Relaxed point defects in LaBN2 (R-3c)

Each is one defect in a periodic cell, named by the atoms that it adds and removes. Nearby atoms may have rearranged, and its site needn't be the most stable one. Unless it was free, the lattice is the bulk crystal's, which may come from another functional.

One N vacancy (B24La24N47), relaxed in r2SCAN:
95
Lattice="6.1325 -3.5406 -9.6065 0 7.0812 -9.6065 0 0 28.8194" pbc="T T T"
N 5.403 2.247 -13.83
B 4.691 3.532 -13.814
La 5.565 0 -12.608
N 4.669 1.016 -10.198
B 5.405 2.3 -10.197
N 4.648 3.563 -10.208
La 2.79 4.803 -8.977
N 0.77 5.809 -7.864
B 5.418 -2.28 -7.792
N 4.69 -1.004 -7.804
La 3.346 1.269 -7.794
N 5.392 2.245 -6.607
N 3.201 3.535 -6.602
B 4.681 3.53 -6.618
N 2.935 -0.024 -5.399
La 5.575 -0.008 -5.399
N 5.409 -2.267 -4.2
La 2.774 2.244 -4.201
N 1.472 4.525 -4.199
B 0.739 5.811 -4.203
La 3.376 -1.299 -2.976
N 4.677 0.996 -2.986
B 5.414 2.282 -3.002
N 4.652 3.541 -3.002
N 1.502 0.015 -1.827
B 0.739 1.27 -1.801
N 1.472 2.556 -1.805
La 2.774 4.837 -1.803
La 3.395 1.32 -0.688
B 5.401 -2.257 -0.554
N 0.743 5.819 -0.577
N 4.66 -0.969 -0.515
N 5.389 2.264 0.639
La 0.572 3.548 0.59
N 3.201 3.546 0.598
B 4.681 3.551 0.614
B 1.435 0 1.801
La 5.66 0 1.801
N 0.77 1.272 1.86
N 5.389 -2.264 2.964
La 2.79 2.278 2.973
N 1.471 4.528 2.994
B 0.728 5.809 3.004
N 4.66 0.969 4.117
B 5.401 2.257 4.157
N 4.648 3.518 4.204
La 3.395 -1.32 4.29
N 1.502 -0.015 5.43
B 0.747 1.247 5.406
N 1.484 2.532 5.39
La 2.785 4.822 5.39
B 5.414 -2.282 6.605
N 4.677 -0.996 6.589
La 3.376 1.299 6.579
N 0.749 5.796 6.606
N 5.409 2.267 7.803
La 0.588 3.532 7.799
N 3.209 3.544 7.806
B 4.691 3.549 7.81
B 1.455 0.023 9.024
N 2.935 0.024 9.001
La 5.575 0.008 9.002
N 0.736 1.308 9.054
N 5.392 -2.245 10.209
La 2.812 2.272 10.19
N 1.48 4.555 10.217
B 0.731 5.834 10.215
La 3.346 -1.269 11.396
N 4.69 1.004 11.407
B 5.418 2.28 11.394
N 4.677 3.541 11.408
N 1.482 -0.013 12.628
B 0.731 1.247 12.6
N 1.48 2.526 12.598
La 2.812 4.809 12.625
B 5.405 -2.3 13.799
N 4.669 -1.016 13.8
La 3.353 1.27 13.814
N 0.736 5.773 13.761
La 0.588 3.549 15.017
N 3.209 3.537 15.009
B 1.463 0 16.211
N 2.942 0 16.211
N 0.749 1.285 16.21
N 5.403 -2.247 17.433
La 2.785 2.259 17.425
N 1.484 4.55 17.426
B 0.747 5.834 17.409
La 3.353 -1.27 18.608
N 1.482 0.013 19.794
B 0.728 1.272 19.812
N 1.471 2.553 19.822
La 0.572 3.533 22.226
B 1.455 -0.023 23.398
N 0.743 1.262 23.393
